Relaxed surfaces of Ta3W2 (I4/mmm)

Miller indices refer to the conventional cell with roughly a = 3.3 Å, c = 16.3 Å. A slab's termination, or an adsorbate's site, needn't be the most stable one. Unless it was free, the lattice is the bulk crystal's, which may come from another functional.

A (110) slab with Ta10 beyond the crystal's formula (22 Ta and 8 W atoms), relaxed in r2SCAN:
30
Lattice="4.5839 0 0 -2.2919 8.1162 0 0 0 26.3597" pbc="T T F"
Ta 2.292 1.604 7.432
Ta 0 6.512 7.432
Ta 0 0 7.526
Ta 0 3.234 7.518
Ta 2.292 4.882 7.518
W 0 1.627 9.727
W 2.292 6.489 9.727
Ta 2.292 0 9.779
Ta 2.292 3.188 9.765
Ta 0 4.928 9.765
Ta 0 0 12.044
W 2.292 1.624 12.032
Ta 0 3.177 12.043
Ta 2.292 4.94 12.043
W 0 6.492 12.032
Ta 2.292 0 14.315
W 0 1.624 14.327
Ta 2.292 3.177 14.316
Ta 0 4.94 14.316
W 2.292 6.492 14.327
Ta 0 0 16.581
W 2.292 1.627 16.632
Ta 0 3.188 16.595
Ta 2.292 4.928 16.595
W 0 6.489 16.632
Ta 2.292 0 18.834
Ta 2.292 3.234 18.842
Ta 0 4.882 18.842
Ta 0 1.604 18.928
Ta 2.292 6.512 18.928

A (110) slab with Ta15 beyond the crystal's formula (36 Ta and 14 W atoms), relaxed in r2SCAN:
50
Lattice="8.4336 0 0 2.4915 8.8227 0 0 0 24.0677" pbc="T T F"
Ta 2.192 1.762 7.421
Ta 3.398 6.187 7.428
Ta 8.752 7.057 7.433
Ta 8.415 0.05 7.529
Ta 5.363 0.915 7.523
W 7.497 2.644 7.54
Ta 4.32 3.542 7.511
Ta 9.622 4.382 7.533
Ta 6.579 5.239 7.522
Ta 5.599 7.944 7.52
W 6.866 0.434 9.739
W 2.801 3.968 9.725
W 8.109 4.863 9.74
W 4.058 8.384 9.719
Ta 3.695 1.34 9.765
Ta 9.05 2.207 9.776
Ta 5.981 3.074 9.764
Ta 4.932 5.75 9.754
Ta 10.3 6.618 9.77
Ta 7.227 7.486 9.757
Ta 0 0 12.034
Ta 5.377 0.864 12.036
W 2.185 1.764 12.033
W 7.493 2.646 12.04
Ta 4.303 3.548 12.033
Ta 1.246 4.411 12.034
Ta 6.622 5.274 12.035
W 3.432 6.176 12.027
W 8.74 7.059 12.035
Ta 5.548 7.959 12.032
W 6.867 0.439 14.349
Ta 3.698 1.337 14.31
Ta 0.625 2.205 14.298
Ta 5.993 3.072 14.314
W 2.816 3.959 14.328
W 8.124 4.854 14.342
Ta 4.944 5.749 14.304
Ta 1.875 6.616 14.292
Ta 7.23 7.483 14.303
W 4.059 8.389 14.329
Ta 5.326 0.879 16.548
Ta 4.346 3.583 16.545
Ta 1.303 4.44 16.535
W 3.428 6.178 16.528
Ta 5.562 7.908 16.545
Ta 2.51 8.773 16.539
Ta 2.173 1.766 16.635
Ta 7.527 2.636 16.64
Ta 6.605 5.281 16.556
Ta 8.733 7.061 16.647

A (110) slab with Ta5 beyond the crystal's formula (20 Ta and 10 W atoms), relaxed in r2SCAN:
30
Lattice="4.5839 0 0 -2.2919 8.1162 0 0 0 26.3597" pbc="T T F"
Ta 2.292 1.618 7.412
Ta 0 3.191 7.499
Ta 2.292 4.941 7.523
W 0 6.499 7.534
Ta 2.292 8.051 7.535
W 0 1.621 9.719
Ta 2.292 3.186 9.758
Ta 0 4.918 9.752
W 2.292 6.484 9.752
Ta 0 8.109 9.766
Ta 0 0.003 12.044
W 2.292 1.623 12.027
Ta 0 3.176 12.037
Ta 2.292 4.932 12.043
W 0 6.489 12.039
W 0 1.627 14.321
Ta 2.292 3.184 14.316
Ta 0 4.941 14.322
W 2.292 6.493 14.333
Ta 0 8.113 14.315
Ta 0 0.007 16.593
W 2.292 1.632 16.608
Ta 0 3.198 16.608
Ta 2.292 4.93 16.602
W 0 6.496 16.64
Ta 2.292 0.065 18.825
W 0 1.617 18.826
Ta 2.292 3.175 18.837
Ta 0 4.925 18.86
Ta 2.292 6.498 18.948

A (110) slab with Ta5 beyond the crystal's formula (32 Ta and 18 W atoms), relaxed in r2SCAN:
50
Lattice="8.4336 0 0 2.4915 8.8227 0 0 0 24.0677" pbc="T T F"
Ta 3.433 6.173 7.408
Ta 8.417 0.042 7.543
Ta 5.401 0.853 7.516
W 2.175 1.77 7.519
W 7.48 2.65 7.524
Ta 4.28 3.509 7.509
Ta 9.634 4.389 7.54
Ta 6.626 5.276 7.521
W 8.75 7.055 7.527
Ta 5.545 8.008 7.51
Ta 3.691 1.341 9.75
Ta 5.977 3.073 9.75
W 2.807 3.982 9.73
W 8.108 4.851 9.745
Ta 4.94 5.749 9.75
Ta 7.228 7.486 9.744
W 4.051 8.372 9.732
W 6.87 0.445 9.75
Ta 9.055 2.207 9.763
Ta 10.295 6.619 9.756
Ta 0 0 12.034
Ta 5.371 0.864 12.035
W 2.189 1.764 12.033
W 7.492 2.648 12.04
Ta 4.308 3.547 12.032
Ta 1.246 4.411 12.034
Ta 6.617 5.276 12.036
W 3.433 6.175 12.028
W 8.736 7.058 12.035
Ta 5.554 7.959 12.033
W 6.874 0.45 14.336
Ta 3.697 1.336 14.324
Ta 0.63 2.204 14.312
Ta 5.985 3.074 14.318
W 2.817 3.971 14.323
W 8.118 4.841 14.337
Ta 4.948 5.749 14.318
Ta 1.87 6.616 14.304
Ta 7.234 7.482 14.318
W 4.055 8.377 14.318
W 2.175 1.767 16.541
Ta 4.299 3.547 16.547
Ta 1.291 4.434 16.527
W 3.445 6.172 16.544
W 8.75 7.053 16.549
Ta 2.508 8.781 16.524
Ta 5.38 0.815 16.558
Ta 6.645 5.314 16.559
Ta 5.524 7.97 16.551
Ta 7.492 2.649 16.66

A (110) slab (18 Ta and 12 W atoms), relaxed in r2SCAN:
30
Lattice="4.5839 0 0 -2.2919 8.1162 0 0 0 26.3597" pbc="T T F"
Ta 0 0 7.546
W 2.292 1.618 7.514
Ta 0 3.141 7.508
Ta 2.292 4.975 7.508
W 0 6.498 7.514
W 0 1.625 9.745
Ta 2.292 3.193 9.741
Ta 0 4.923 9.741
W 2.292 6.491 9.745
Ta 2.292 0 9.754
Ta 0 0 12.044
W 2.292 1.626 12.034
Ta 0 3.186 12.037
Ta 2.292 4.931 12.037
W 0 6.49 12.034
Ta 2.292 0 14.316
W 0 1.626 14.326
Ta 2.292 3.186 14.322
Ta 0 4.931 14.322
W 2.292 6.49 14.326
Ta 0 0 16.606
W 2.292 1.625 16.614
Ta 0 3.193 16.619
Ta 2.292 4.923 16.619
W 0 6.491 16.614
Ta 2.292 0 18.813
W 0 1.618 18.846
W 2.292 6.498 18.846
Ta 2.292 3.141 18.851
Ta 0 4.975 18.851
